Relaxed structures: Pm-3m TmIn3(111) on Pmc21 InGaN2(010) [wurtzite (10-10)]

1 cell of TmIn3(111) on 2 of InGaN2(010), with [1-10] along [10-1]; the film is strained by +3.8% and −2.3% in the plane and −0.3% along its normal. The learned potential PET-MAD placed the film on the substrate, for up to three pairs of terminations. DFT then relaxed up to 6 Å on each side of the interface, with the rest of the substrate held and the rest of the film rigid, and the same atoms of each slab alone.

The strained slab of Pm-3m TmIn3(111) alone (15 In and 5 Tm atoms), relaxed in r2SCAN+rVV10:
20
Lattice="3.3411 5.4497 0 -3.3411 5.4497 0 0 0 24" pbc="T T F"
In -1.621 2.847 6.591
In 1.608 2.847 6.592
In -0.006 5.578 6.596
Tm -0.007 0.094 6.91
In -0.007 2.009 9.357
In -1.656 4.685 9.367
In 1.643 4.685 9.367
Tm -0.007 7.422 9.431
Tm -0.007 3.818 11.998
In -1.678 6.543 11.998
In 1.663 6.543 11.998
In -0.007 9.268 11.998
Tm -0.005 0.206 14.596
In -1.645 2.953 14.671
In 1.625 2.954 14.671
In -0.008 5.656 14.668
Tm -0.01 7.561 17.202
In -0.001 2.053 17.433
In -1.609 4.788 17.413
In 1.598 4.793 17.4

The interface (16 Ga, 31 In, 32 N and 5 Tm atoms), relaxed in r2SCAN+rVV10:
84
Lattice="3.3411 5.4497 0 -3.3411 5.4497 0 0 0 48" pbc="T T F"
N -1.671 3.511 6.632
N 1.67 3.511 6.632
Ga -1.673 5.277 6.998
Ga 1.668 5.277 6.998
N -0.003 0.595 7.581
In 0.001 2.744 7.579
N -0.003 6.044 7.581
In 0.001 8.194 7.579
N -0.002 3.261 9.743
In -0.003 5.421 9.733
N -0.002 8.711 9.743
In -0.003 10.87 9.733
Ga -1.671 2.728 10.645
Ga 1.67 2.728 10.645
N -1.673 6.23 10.756
N 1.668 6.23 10.756
N -1.671 3.499 12.434
N 1.671 3.499 12.434
Ga -1.671 5.442 12.533
Ga 1.671 5.442 12.533
N 0 0.553 13.442
N 0 6.003 13.442
In 0 2.724 13.508
In 0 8.173 13.508
In 0 5.449 15.531
In 0 10.898 15.531
N 0 3.278 15.597
N 0 8.728 15.597
Ga -1.671 8.167 16.506
Ga 1.671 8.167 16.506
N -1.671 6.223 16.605
N 1.671 6.223 16.605
N -1.671 3.499 18.283
N 1.671 3.499 18.283
Ga -1.671 5.442 18.381
Ga 1.671 5.442 18.381
N 0 0.553 19.29
N 0 6.003 19.29
In 0 2.724 19.356
In 0 8.173 19.356
N 0 3.278 21.446
In 0 5.449 21.38
N 0 8.728 21.446
In 0 10.898 21.38
Ga -1.671 8.167 22.355
Ga 1.671 8.167 22.355
N -1.671 6.223 22.453
N 1.671 6.223 22.453
N -1.659 3.503 24.123
N 1.681 3.499 24.13
Ga -1.672 5.444 24.229
Ga 1.669 5.442 24.23
N -0.005 0.548 25.141
N -0.004 5.997 25.146
In 0.009 2.714 25.183
In 0.017 8.164 25.18
In -0.041 5.442 27.242
In 3.325 5.451 27.241
N 0.025 3.281 27.286
N 0.062 8.739 27.275
Ga -1.633 2.668 28.182
Ga -1.621 8.186 28.163
N 1.638 6.196 28.306
N -1.702 6.271 28.273
In -1.929 5.892 30.462
Tm 1.428 5.929 30.452
In -0.347 3.231 30.681
In -0.333 8.672 30.674
In 1.318 7.676 33.222
Tm 1.28 2.169 33.254
In -0.336 4.945 33.258
In 2.926 4.906 33.254
In -0.393 1.34 35.865
Tm -2.063 4.065 35.865
In 1.278 4.065 35.865
In -0.393 6.79 35.865
In -0.431 3.202 38.537
In -2.064 5.903 38.535
Tm 1.279 5.903 38.463
In -0.36 8.65 38.538
Tm 1.275 2.359 41.069
In -0.458 5.041 41.267
In 3.017 5.035 41.28
In 1.284 7.75 41.3
